Relaxed structures from a DFT study of a C dangling bond (backed by three C, a C on a Si site of the top layer) near the interface of SiO2 on the polar faces of 4H-SiC (model 4)

They can include metastable forms and reference structures, such as a clean host or a free molecule. Learned potentials proposed many of the starting structures, and made any amorphous part.

A reaction's end (C92H9O62SSi118, net moment 1 μB), relaxed in r2SCAN:
282
Lattice="11.0972 0 0 -0.4268 11.089 0 -0.2095 -0.4619 25.8273" pbc="T T T"
C 10.215 9.21 0.55
C 8.888 4.113 0.648
C 1.648 0.387 0.705
C 9.739 1.118 0.714
C 6.715 1.913 0.684
C 0.766 3.324 0.705
C 7.177 9.961 0.683
C 4.182 10.659 0.737
C 3.77 2.569 0.825
C 5.922 4.712 0.808
C 2.947 5.528 0.772
C -0.043 6.274 0.755
C 8.046 7.028 0.789
C 5.071 7.731 0.821
C 2.183 8.555 0.759
Si 6.316 0.147 1.255
Si 0.353 1.603 1.34
Si 8.453 2.365 1.298
Si 10.597 4.563 1.34
Si 1.68 6.782 1.3
Si 9.77 7.515 1.305
Si 0.805 9.741 1.307
Si 8.921 10.454 1.256
Si 3.35 0.836 1.373
Si 2.481 3.812 1.353
Si 7.628 5.299 1.371
Si 4.644 6.002 1.359
Si 6.77 8.234 1.379
Si 5.446 3.052 1.513
Si 3.841 8.965 1.51
C 6.348 0.124 3.192
C 0.364 1.594 3.229
C 8.47 2.344 3.209
C 10.603 4.553 3.233
C 1.662 6.785 3.215
C 9.765 7.519 3.213
C 0.795 9.72 3.21
C 8.912 10.456 3.179
C 3.354 0.841 3.261
C 5.476 3.054 3.345
C 2.49 3.808 3.251
C 7.624 5.289 3.259
C 4.654 6.013 3.26
C 6.774 8.252 3.262
C 3.808 8.981 3.343
Si 9.75 1.099 3.837
Si -0.053 6.286 3.845
Si 10.184 9.234 3.846
Si 7.201 9.981 3.843
Si 1.641 0.357 3.863
Si 6.779 1.828 3.881
Si 3.757 2.569 3.907
Si 0.783 3.319 3.867
Si 8.903 4.057 3.87
Si 5.923 4.793 3.907
Si 2.93 5.537 3.862
Si 8.061 7.02 3.869
Si 5.083 7.738 3.911
Si 2.074 8.493 3.88
Si 4.227 10.721 3.891
C 9.749 1.098 5.737
C 2.926 5.538 5.748
C -0.06 6.278 5.738
C 10.181 9.237 5.739
C 7.197 9.98 5.741
C 1.642 0.359 5.751
C 6.777 1.833 5.768
C 3.77 2.573 5.78
C 0.783 3.315 5.752
C 8.903 4.051 5.757
C 5.921 4.793 5.779
C 8.053 7.015 5.755
C 5.07 7.748 5.782
C 2.068 8.496 5.76
C 4.218 10.719 5.771
Si 8.051 0.605 6.397
Si 5.066 1.348 6.406
Si 2.061 2.086 6.394
Si 10.178 2.818 6.392
Si 7.201 3.559 6.403
Si 4.204 4.304 6.389
Si 1.216 5.042 6.375
Si 9.332 5.779 6.382
Si 6.345 6.517 6.401
Si 3.352 7.26 6.392
Si 0.36 8.003 6.385
Si 8.474 8.745 6.379
Si 5.496 9.482 6.399
Si 2.502 10.221 6.391
Si 10.603 10.96 6.38
C -0.068 -0.122 8.274
C 8.045 0.606 8.294
C 5.065 1.346 8.297
C 2.062 2.092 8.282
C 10.177 2.816 8.296
C 7.199 3.56 8.3
C 4.204 4.3 8.272
C 1.215 5.038 8.261
C 9.326 5.776 8.273
C 6.331 6.515 8.28
C 3.348 7.258 8.279
C 0.358 8.003 8.278
C 8.468 8.744 8.273
C 5.491 9.482 8.296
C 2.501 10.221 8.283
Si 1.644 0.366 8.899
Si 9.744 1.091 8.932
Si 6.77 1.839 8.931
Si 3.776 2.577 8.892
Si 0.784 3.327 8.915
Si 8.909 4.056 8.926
Si 5.907 4.789 8.905
Si 2.921 5.527 8.891
Si -0.06 6.266 8.891
Si 8.035 7.01 8.884
Si 5.054 7.753 8.91
Si 2.071 8.492 8.908
Si 10.175 9.246 8.899
Si 7.198 9.974 8.928
Si 4.206 10.709 8.928
C 8.025 7.008 10.748
C 1.645 0.373 10.776
C 9.732 1.087 10.839
C 6.768 1.843 10.831
C 3.776 2.572 10.768
C 0.781 3.332 10.817
C 8.91 4.06 10.829
C 5.896 4.782 10.791
C 2.919 5.513 10.766
C -0.055 6.265 10.763
C 5.051 7.753 10.792
C 2.076 8.488 10.785
C 10.179 9.251 10.776
C 7.196 9.977 10.826
C 4.203 10.709 10.826
Si 9.75 7.505 11.321
Si 3.35 0.868 11.414
Si 0.35 1.594 11.408
Si 5.458 3.057 11.427
Si 2.51 3.786 11.413
Si 7.602 5.285 11.403
Si 4.611 6.028 11.393
Si 1.653 6.757 11.405
Si 6.763 8.248 11.418
Si 0.805 9.728 11.405
Si 6.342 0.117 11.468
Si 8.471 2.344 11.479
Si 10.611 4.581 11.49
Si 3.769 8.973 11.477
Si 8.9 10.436 11.51
C 9.733 7.496 13.124
C 3.383 1.013 13.345
C 0.323 1.597 13.269
C 2.616 3.655 13.337
C 7.56 5.27 13.284
C 4.59 6.035 13.268
C 1.679 6.689 13.259
C 6.779 8.243 13.307
C 0.837 9.774 13.257
C 6.346 0.135 13.374
C 8.446 2.361 13.409
C 5.299 3.013 13.357
C 3.789 8.986 13.37
C 10.624 4.596 13.481
C 8.894 10.409 13.517
C 3.761 2.548 13.742
Si 8.091 7.016 13.804
Si 1.629 0.387 13.868
Si 0.801 3.276 13.933
Si 5.815 4.801 13.885
Si 2.921 5.479 13.897
Si 5.08 7.733 13.902
Si 4.196 10.709 13.915
Si 9.741 1.088 13.974
Si 6.731 1.861 14.005
Si 8.852 4.115 14.017
Si -0.035 6.484 13.974
Si 10.315 9.073 13.973
Si 7.128 9.938 14.044
Si 1.902 8.415 14.138
C 0.193 7.961 15.197
O 8.367 6.981 15.423
O 1.454 0.465 15.528
O 5.688 4.945 15.518
O 2.842 5.352 15.543
O 5.363 7.544 15.528
O 9.974 1.185 15.624
S 3.82 2.614 15.619
O 0.801 3.006 15.609
O 8.609 4.359 15.648
O 4.221 10.661 15.582
O 6.87 1.981 15.651
O 6.754 9.905 15.686
H 2.48 2.766 15.847
H 3.858 1.277 15.883
Si 0.368 1.506 16.173
H 0.258 8.044 16.272
Si 8.449 5.762 16.486
Si 5.628 6.26 16.494
Si 5.431 10.23 16.597
Si 2.916 5.564 17.147
Si 6.748 1.883 17.264
O 7.043 6.045 17.313
O 9.777 5.768 17.402
O 6.138 0.425 17.54
O 1.45 6.151 17.528
O 4.323 6.332 17.466
O 5.672 2.99 17.742
O 0.512 1.468 17.757
O 4.88 9.213 17.753
O 3.231 4.194 17.981
O 8.074 1.938 18.208
Si -0.026 6.24 18.227
O -0.364 7.783 18.605
Si 4.511 3.518 18.74
Si 0.235 0.898 19.243
O 10.497 10.407 19.169
Si 4.584 9.641 19.303
O 3.926 -0.252 19.435
O 3.793 2.294 19.461
O 0.073 5.251 19.53
Si -0.016 8.973 19.64
Si 8.511 1.964 19.789
O 5.35 4.409 19.808
O 1.587 9.027 19.765
O 10.134 1.81 19.852
O 5.96 10.047 19.991
O 1.606 0.984 20.096
Si 3.224 0.991 20.18
O 2.275 6.487 20.218
O 4.04 8.392 20.188
O 7.898 3.378 20.347
Si 2.541 8.04 20.622
Si 1.109 5.469 20.738
O 7.982 0.763 20.755
Si 6.451 3.899 20.902
O 8.24 9.258 20.927
O -0.512 8.524 21.117
Si 7.069 10.347 21.087
O 1.835 4.168 21.384
O 5.821 2.584 21.597
O 3.657 1.089 21.747
O 8.599 6.751 21.742
Si 9.157 8.27 21.807
O 6.59 5.114 21.946
O 0.412 6.19 22.01
O 2.159 8.221 22.203
Si 4.581 2.161 22.523
O 6.549 10.069 22.599
Si 7.528 6.112 22.786
O 3.796 3.513 22.947
Si 2.453 4.377 22.891
Si 1.397 7.032 23.022
O 2.62 5.957 23.296
O 6.655 7.379 23.392
O 9.179 8.583 23.411
Si 6.253 8.947 23.738
O 5.209 1.538 23.888
O 8.287 5.191 23.924
O 4.645 9.023 23.948
O 7.654 2.564 24.042
O 2.978 -0.349 24.136
O 1.017 1.434 24.103
O 10.126 3.233 24.092
O 1.469 3.932 24.066
O -0.014 10.063 24.07
O 0.326 7.47 24.158
Si 10.376 8.686 24.513
Si 8.667 3.728 24.589
Si 1.482 0.003 24.678
Si 0.483 2.843 24.687
Si 6.277 2.279 24.861
Si 3.471 9.62 24.873
O 7.04 9.479 25.053
O 5.742 3.837 25.215
O 2.452 8.326 25.194
H 9.534 0.666 25.442
H 2.774 5.075 25.509
H -0.257 5.795 25.488
H 7.797 6.567 25.527
H 3.625 2.119 25.558
H 4.802 7.274 25.555

A reaction's end (C92H9O62SSi118, net moment 1 μB), relaxed in r2SCAN:
282
Lattice="11.0972 0 0 -0.4268 11.089 0 -0.2095 -0.4619 25.8273" pbc="T T T"
C 8.886 4.107 0.649
C 10.212 9.206 0.551
C 1.646 0.383 0.703
C 9.737 1.113 0.713
C 6.713 1.909 0.684
C 0.765 3.32 0.701
C 7.176 9.957 0.69
C 4.181 10.655 0.736
C 3.769 2.564 0.822
C 5.92 4.707 0.805
C 2.946 5.523 0.769
C -0.046 6.269 0.754
C 8.044 7.023 0.79
C 5.07 7.727 0.819
C 2.182 8.55 0.756
Si 6.314 0.144 1.254
Si 0.351 1.598 1.334
Si 8.45 2.36 1.295
Si 2.479 3.806 1.347
Si 10.595 4.558 1.335
Si 1.678 6.777 1.295
Si 9.768 7.511 1.302
Si 0.804 9.737 1.302
Si 8.92 10.45 1.257
Si 3.349 0.831 1.368
Si 7.627 5.294 1.367
Si 4.643 5.997 1.355
Si 6.769 8.229 1.379
Si 5.445 3.047 1.509
Si 3.841 8.961 1.506
C 6.346 0.12 3.192
C 0.361 1.589 3.225
C 8.468 2.338 3.208
C 2.488 3.803 3.247
C 10.601 4.547 3.229
C 1.659 6.78 3.211
C 9.762 7.514 3.211
C 0.793 9.715 3.207
C 8.91 10.452 3.179
C 3.352 0.836 3.258
C 5.474 3.051 3.342
C 7.621 5.284 3.257
C 4.653 6.008 3.257
C 6.773 8.247 3.261
C 3.807 8.976 3.34
Si 9.747 1.095 3.833
Si -0.056 6.281 3.838
Si 10.181 9.229 3.841
Si 7.199 9.977 3.84
Si 1.639 0.352 3.856
Si 6.776 1.824 3.878
Si 3.756 2.564 3.901
Si 0.78 3.315 3.86
Si 8.9 4.052 3.865
Si 5.921 4.789 3.902
Si 2.929 5.532 3.855
Si 8.059 7.015 3.865
Si 5.082 7.733 3.906
Si 2.073 8.488 3.873
Si 4.225 10.717 3.886
C 1.639 0.354 5.745
C 9.745 1.094 5.733
C 0.78 3.31 5.745
C 2.924 5.532 5.742
C -0.064 6.273 5.731
C 10.177 9.232 5.734
C 7.194 9.975 5.739
C 6.773 1.828 5.767
C 3.769 2.567 5.775
C 8.899 4.046 5.753
C 5.919 4.789 5.777
C 8.049 7.009 5.753
C 5.069 7.744 5.779
C 2.066 8.491 5.755
C 4.216 10.713 5.768
Si 8.047 0.6 6.393
Si 5.063 1.341 6.404
Si 2.059 2.084 6.384
Si 10.174 2.814 6.385
Si 7.198 3.554 6.401
Si 4.203 4.297 6.382
Si 1.213 5.037 6.364
Si 9.328 5.773 6.375
Si 6.342 6.513 6.4
Si 3.351 7.254 6.381
Si 0.356 7.998 6.373
Si 8.469 8.739 6.373
Si 5.492 9.477 6.396
Si 2.501 10.218 6.381
Si 10.599 10.957 6.371
C 11.025 -0.126 8.265
C 8.04 0.601 8.29
C 5.06 1.336 8.298
C 2.061 2.092 8.27
C 10.172 2.813 8.29
C 7.196 3.554 8.299
C 4.205 4.29 8.264
C 1.213 5.036 8.251
C 9.32 5.771 8.268
C 6.327 6.511 8.284
C 3.349 7.251 8.268
C 0.353 7.998 8.266
C 8.461 8.738 8.267
C 5.487 9.476 8.298
C 2.499 10.218 8.274
Si 1.642 0.37 8.879
Si 9.739 1.087 8.924
Si 6.765 1.832 8.931
Si 3.773 2.57 8.89
Si 0.78 3.325 8.903
Si 8.905 4.051 8.924
Si 5.904 4.782 8.904
Si 2.923 5.516 8.873
Si -0.067 6.261 8.876
Si 8.032 7.005 8.883
Si 5.05 7.749 8.91
Si 2.07 8.485 8.88
Si 10.167 9.241 8.879
Si 7.195 9.971 8.925
Si 4.202 10.701 8.93
C 1.642 0.38 10.748
C 2.926 5.501 10.742
C -0.063 6.259 10.749
C 9.725 1.085 10.828
C 6.76 1.834 10.83
C 3.772 2.562 10.766
C 0.775 3.332 10.799
C 8.905 4.057 10.829
C 5.894 4.776 10.791
C 8.023 7.003 10.752
C 5.044 7.751 10.805
C 2.069 8.477 10.755
C 10.169 9.244 10.754
C 7.193 9.974 10.828
C 4.199 10.694 10.842
Si 9.748 7.502 11.317
Si 0.795 9.736 11.334
Si 3.342 0.86 11.426
Si 0.343 1.598 11.39
Si 5.454 3.051 11.436
Si 2.503 3.779 11.405
Si 7.596 5.279 11.413
Si 4.61 6.016 11.395
Si 1.654 6.733 11.353
Si 6.764 8.246 11.419
Si 6.34 0.113 11.478
Si 8.461 2.341 11.48
Si 10.61 4.574 11.483
Si 3.745 8.96 11.464
Si 8.901 10.437 11.499
C 9.742 7.499 13.133
C 0.314 1.602 13.238
C 1.693 6.67 13.2
C 0.837 9.775 13.166
C 2.629 3.635 13.336
C 7.553 5.266 13.299
C 4.588 6.021 13.271
C 6.773 8.244 13.309
C 6.342 0.118 13.387
C 3.375 1.027 13.387
C 8.427 2.361 13.399
C 5.265 2.996 13.381
C 3.722 8.959 13.424
C 10.638 4.597 13.482
C 8.912 10.407 13.514
C 3.755 2.558 13.62
Si 1.597 0.39 13.85
Si 8.091 7.011 13.811
Si 5.797 4.771 13.909
Si 2.93 5.44 13.902
Si -0.009 6.467 13.93
Si 5.084 7.707 13.915
Si 1.892 8.412 13.914
Si 10.341 9.097 13.924
Si 9.735 1.107 13.976
Si 6.707 1.863 14.032
Si 0.826 3.259 13.953
Si 8.854 4.109 14.024
Si 4.189 10.721 13.955
Si 7.146 9.934 14.058
C 0.369 8.01 15.14
O 8.433 6.994 15.42
O 1.231 0.296 15.458
O 5.653 4.919 15.539
O 2.831 5.394 15.541
O 5.398 7.531 15.526
O 9.929 1.242 15.604
O 0.768 2.987 15.584
O 4.291 10.505 15.587
O 6.893 1.989 15.662
H 3.583 2.323 15.651
O 8.623 4.37 15.653
O 6.834 9.888 15.704
Si 0.355 1.503 16.164
H 0.368 8.081 16.22
H 3.538 0.552 16.474
Si 8.473 5.772 16.491
Si 5.63 6.244 16.502
Si 5.512 10.204 16.625
S 3.222 1.793 16.849
Si 2.928 5.562 17.153
Si 6.774 1.896 17.28
O 7.06 6.056 17.294
O 9.804 5.803 17.395
O 6.195 0.419 17.535
O 1.465 6.171 17.529
O 4.321 6.37 17.452
O 0.341 1.422 17.747
O 5.762 3.045 17.78
O 4.95 9.208 17.796
O 3.267 4.252 18.043
O 8.101 1.928 18.24
Si -0.003 6.27 18.235
O -0.326 7.824 18.591
Si 4.552 3.525 18.748
Si 0.216 0.921 19.262
Si 4.601 9.686 19.323
O 10.48 10.426 19.252
O 3.942 -0.197 19.389
O 0.08 5.29 19.542
O 3.872 2.393 19.646
Si -0.013 8.992 19.669
Si 8.531 1.982 19.822
O 5.392 4.448 19.809
O 1.588 9.075 19.814
O 10.154 1.85 19.92
O 1.635 1.041 20.034
O 5.953 10.116 20.036
Si 3.248 1.029 20.183
O 2.278 6.53 20.233
O 4.04 8.452 20.22
O 7.909 3.39 20.379
Si 1.123 5.495 20.747
Si 2.546 8.077 20.654
O 8.025 0.775 20.799
Si 6.452 3.905 20.916
O 8.226 9.243 20.936
O 10.577 8.49 21.123
Si 7.087 10.368 21.115
O 1.848 4.189 21.379
O 5.831 2.587 21.619
O 3.663 1.04 21.766
O 8.59 6.736 21.75
Si 9.146 8.254 21.811
O 6.577 5.105 21.986
O 0.425 6.194 22.031
O 2.167 8.232 22.238
Si 4.58 2.141 22.518
O 6.571 10.08 22.627
Si 7.523 6.105 22.802
Si 2.458 4.375 22.89
O 3.782 3.485 22.951
Si 1.409 7.031 23.045
O 2.632 5.953 23.311
O 6.659 7.379 23.409
O 9.177 8.57 23.416
Si 6.261 8.948 23.747
O 5.206 1.525 23.892
O 8.291 5.191 23.941
O 7.654 2.557 24.046
O 4.652 9.024 23.951
O 2.975 -0.356 24.139
O 1.018 1.43 24.102
O 10.122 3.225 24.093
O 1.462 3.933 24.06
O -0.019 10.059 24.071
O 0.33 7.466 24.177
Si 10.374 8.679 24.514
Si 8.665 3.721 24.59
Si 1.48 -0.002 24.675
Si 0.483 2.841 24.68
Si 6.273 2.271 24.856
Si 3.472 9.616 24.87
O 7.046 9.478 25.065
O 5.738 3.831 25.214
O 2.459 8.317 25.194
H 9.53 0.659 25.441
H 2.773 5.07 25.506
H -0.262 5.789 25.486
H 7.794 6.565 25.528
H 3.626 2.114 25.555
H 4.804 7.27 25.554

A reaction's end (C92H9O62SSi118, net moment 1 μB), relaxed in r2SCAN:
282
Lattice="11.0972 0 0 -0.4268 11.089 0 -0.2095 -0.4619 25.8273" pbc="T T T"
C 10.207 9.205 0.548
C 8.883 4.106 0.646
C 1.643 0.381 0.701
C 9.733 1.111 0.712
C 6.71 1.906 0.683
C 0.761 3.319 0.7
C 7.173 9.953 0.691
C 4.177 10.654 0.735
C 3.765 2.563 0.821
C 5.916 4.705 0.804
C 2.942 5.522 0.769
C -0.05 6.267 0.753
C 8.04 7.022 0.787
C 5.066 7.725 0.82
C 2.178 8.548 0.756
Si 6.31 0.142 1.254
Si 0.347 1.597 1.335
Si 8.447 2.359 1.296
Si 2.476 3.806 1.348
Si 10.591 4.557 1.335
Si 1.674 6.776 1.296
Si 9.764 7.51 1.302
Si 0.8 9.736 1.302
Si 8.916 10.449 1.257
Si 3.345 0.83 1.368
Si 7.623 5.293 1.367
Si 4.639 5.996 1.356
Si 6.765 8.227 1.382
Si 5.441 3.046 1.509
Si 3.837 8.959 1.507
C 6.342 0.119 3.191
C 0.357 1.589 3.224
C 8.464 2.338 3.207
C 2.484 3.803 3.247
C 10.597 4.547 3.228
C 1.655 6.78 3.211
C 9.758 7.515 3.21
C 0.789 9.716 3.206
C 8.906 10.452 3.178
C 3.348 0.836 3.257
C 5.47 3.05 3.342
C 7.618 5.284 3.256
C 4.649 6.008 3.257
C 6.769 8.246 3.263
C 3.803 8.976 3.34
Si 9.744 1.095 3.834
Si -0.06 6.281 3.839
Si 10.177 9.229 3.842
Si 7.195 9.977 3.841
Si 1.635 0.353 3.857
Si 6.772 1.824 3.879
Si 3.752 2.564 3.902
Si 0.776 3.315 3.861
Si 8.897 4.052 3.866
Si 5.918 4.789 3.903
Si 2.925 5.532 3.856
Si 8.055 7.014 3.866
Si 5.077 7.733 3.908
Si 2.068 8.488 3.874
Si 4.221 10.717 3.887
C 1.635 0.356 5.746
C 9.741 1.095 5.734
C 0.776 3.311 5.746
C 2.92 5.533 5.743
C -0.068 6.274 5.732
C 10.173 9.234 5.734
C 7.191 9.977 5.739
C 6.769 1.829 5.767
C 3.765 2.568 5.775
C 8.895 4.047 5.754
C 5.916 4.79 5.777
C 8.046 7.01 5.753
C 5.064 7.745 5.779
C 2.061 8.493 5.755
C 4.213 10.715 5.768
Si 8.044 0.602 6.396
Si 5.06 1.343 6.405
Si 2.055 2.086 6.386
Si 10.17 2.815 6.389
Si 7.194 3.554 6.403
Si 4.199 4.299 6.383
Si 1.209 5.038 6.366
Si 9.323 5.774 6.377
Si 6.338 6.514 6.4
Si 3.347 7.257 6.383
Si 0.352 8 6.375
Si 8.466 8.741 6.374
Si 5.489 9.479 6.397
Si 2.497 10.22 6.383
Si 10.595 10.959 6.374
C 11.021 -0.122 8.268
C 8.037 0.604 8.293
C 5.058 1.34 8.299
C 2.057 2.095 8.272
C 10.168 2.814 8.293
C 7.192 3.555 8.3
C 4.201 4.295 8.264
C 1.207 5.038 8.252
C 9.315 5.772 8.269
C 6.323 6.514 8.283
C 3.343 7.256 8.27
C 0.348 8.001 8.268
C 8.459 8.74 8.267
C 5.485 9.48 8.295
C 2.495 10.222 8.274
Si 1.638 0.373 8.884
Si 9.735 1.09 8.933
Si 6.762 1.834 8.938
Si 3.77 2.574 8.89
Si 0.776 3.326 8.908
Si 8.9 4.051 8.929
Si 5.901 4.785 8.904
Si 2.918 5.52 8.873
Si -0.072 6.264 8.876
Si 8.028 7.009 8.883
Si 5.046 7.755 8.909
Si 2.064 8.492 8.883
Si 10.164 9.245 8.884
Si 7.193 9.972 8.926
Si 4.2 10.704 8.93
C 2.919 5.507 10.743
C -0.07 6.263 10.748
C 1.639 0.387 10.754
C 9.722 1.088 10.839
C 6.756 1.837 10.836
C 3.769 2.57 10.764
C 0.771 3.335 10.806
C 8.9 4.056 10.833
C 5.891 4.781 10.788
C 8.019 7.008 10.751
C 5.04 7.758 10.801
C 2.061 8.487 10.758
C 10.166 9.251 10.761
C 7.192 9.975 10.824
C 4.196 10.699 10.836
Si 1.647 6.743 11.347
Si 9.744 7.508 11.317
Si 0.79 9.748 11.347
Si 3.345 0.868 11.418
Si 0.339 1.601 11.404
Si 5.451 3.055 11.441
Si 2.5 3.783 11.407
Si 7.595 5.283 11.407
Si 4.606 6.024 11.387
Si 6.758 8.25 11.419
Si 6.338 0.113 11.482
Si 8.453 2.339 11.503
Si 10.602 4.579 11.484
Si 3.74 8.969 11.465
Si 8.894 10.44 11.505
C 9.737 7.508 13.134
C 1.679 6.69 13.192
C 0.828 9.796 13.189
C 3.37 1.019 13.336
C 0.312 1.608 13.261
C 2.597 3.669 13.327
C 7.555 5.276 13.292
C 4.582 6.038 13.261
C 6.765 8.242 13.31
C 6.342 0.097 13.379
C 8.414 2.351 13.423
C 5.274 3.034 13.352
C 3.713 8.969 13.419
C 10.622 4.608 13.481
C 8.903 10.407 13.528
C 3.732 2.582 13.746
Si 8.086 7.019 13.809
Si 1.623 0.413 13.855
Si 5.806 4.798 13.873
Si 2.917 5.472 13.881
Si -0.018 6.475 13.928
Si 5.069 7.722 13.911
Si 1.889 8.425 13.918
Si 10.331 9.102 13.931
Si 9.73 1.104 13.997
Si 0.804 3.283 13.957
Si 8.84 4.102 14.023
Si 4.187 10.735 13.98
Si 6.647 1.835 14.115
Si 7.131 9.932 14.059
C 0.365 8.013 15.145
H 5.056 1.566 15.157
O 8.42 7.013 15.423
O 1.436 0.443 15.503
O 5.67 4.942 15.52
O 2.832 5.455 15.523
O 5.364 7.538 15.531
O 9.999 1.168 15.634
S 3.732 2.41 15.59
O 0.754 3.03 15.601
O 8.629 4.394 15.649
O 4.196 10.435 15.608
O 7.146 2.026 15.714
O 6.785 9.885 15.7
H 4.512 3.471 15.843
Si 0.4 1.531 16.168
H 0.367 8.079 16.226
Si 8.47 5.786 16.486
Si 5.627 6.262 16.505
Si 5.445 10.18 16.609
Si 2.922 5.545 17.137
Si 6.796 1.862 17.28
O 7.055 6.063 17.295
O 9.794 5.803 17.404
O 6.121 0.424 17.483
O 1.465 6.135 17.542
O 4.324 6.328 17.473
O 5.693 2.979 17.7
O 0.529 1.469 17.754
O 4.969 9.178 17.814
O 3.27 4.173 17.945
Si -0.007 6.256 18.238
O 8.06 1.882 18.302
O -0.316 7.812 18.583
Si 4.542 3.497 18.717
Si 0.257 0.913 19.241
O 10.509 10.42 19.184
Si 4.612 9.659 19.333
O 3.927 -0.255 19.4
O 3.828 2.299 19.476
O 0.073 5.283 19.55
Si 0.001 8.988 19.647
O 5.395 4.39 19.777
O 1.601 9.049 19.807
O 10.17 1.828 19.873
Si 8.545 1.958 19.856
O 5.951 10.152 20.039
O 1.628 0.994 20.093
Si 3.243 0.986 20.163
O 2.288 6.511 20.236
O 4.064 8.424 20.239
O 7.932 3.379 20.398
Si 2.56 8.06 20.655
Si 1.12 5.49 20.75
O 8.061 0.766 20.856
Si 6.464 3.891 20.905
O 8.211 9.226 20.928
O 10.572 8.509 21.104
Si 7.088 10.362 21.128
O 1.845 4.181 21.381
O 5.826 2.579 21.596
O 3.678 1.062 21.735
O 8.597 6.73 21.743
Si 9.149 8.251 21.8
O 6.572 5.112 21.949
O 0.424 6.198 22.029
O 2.17 8.225 22.236
Si 4.585 2.145 22.515
O 6.566 10.066 22.633
Si 7.521 6.1 22.786
O 3.791 3.492 22.942
Si 2.458 4.371 22.891
Si 1.409 7.03 23.047
O 2.629 5.949 23.311
O 6.654 7.368 23.397
O 9.179 8.568 23.404
Si 6.255 8.933 23.75
O 5.208 1.526 23.884
O 8.279 5.18 23.924
O 7.651 2.552 24.043
O 4.646 9.015 23.952
O 2.974 -0.357 24.134
O 1.013 1.427 24.1
O 10.121 3.226 24.089
O 1.465 3.924 24.059
O -0.019 10.055 24.068
O 0.327 7.463 24.175
Si 10.371 8.678 24.512
Si 8.662 3.717 24.587
Si 1.477 -0.005 24.673
Si 0.48 2.837 24.681
Si 6.272 2.269 24.858
Si 3.468 9.614 24.87
O 7.044 9.457 25.066
O 5.736 3.828 25.212
O 2.452 8.317 25.192
H 9.526 0.658 25.439
H 2.769 5.07 25.506
H -0.265 5.788 25.485
H 7.788 6.564 25.525
H 3.621 2.114 25.555
H 4.8 7.268 25.554
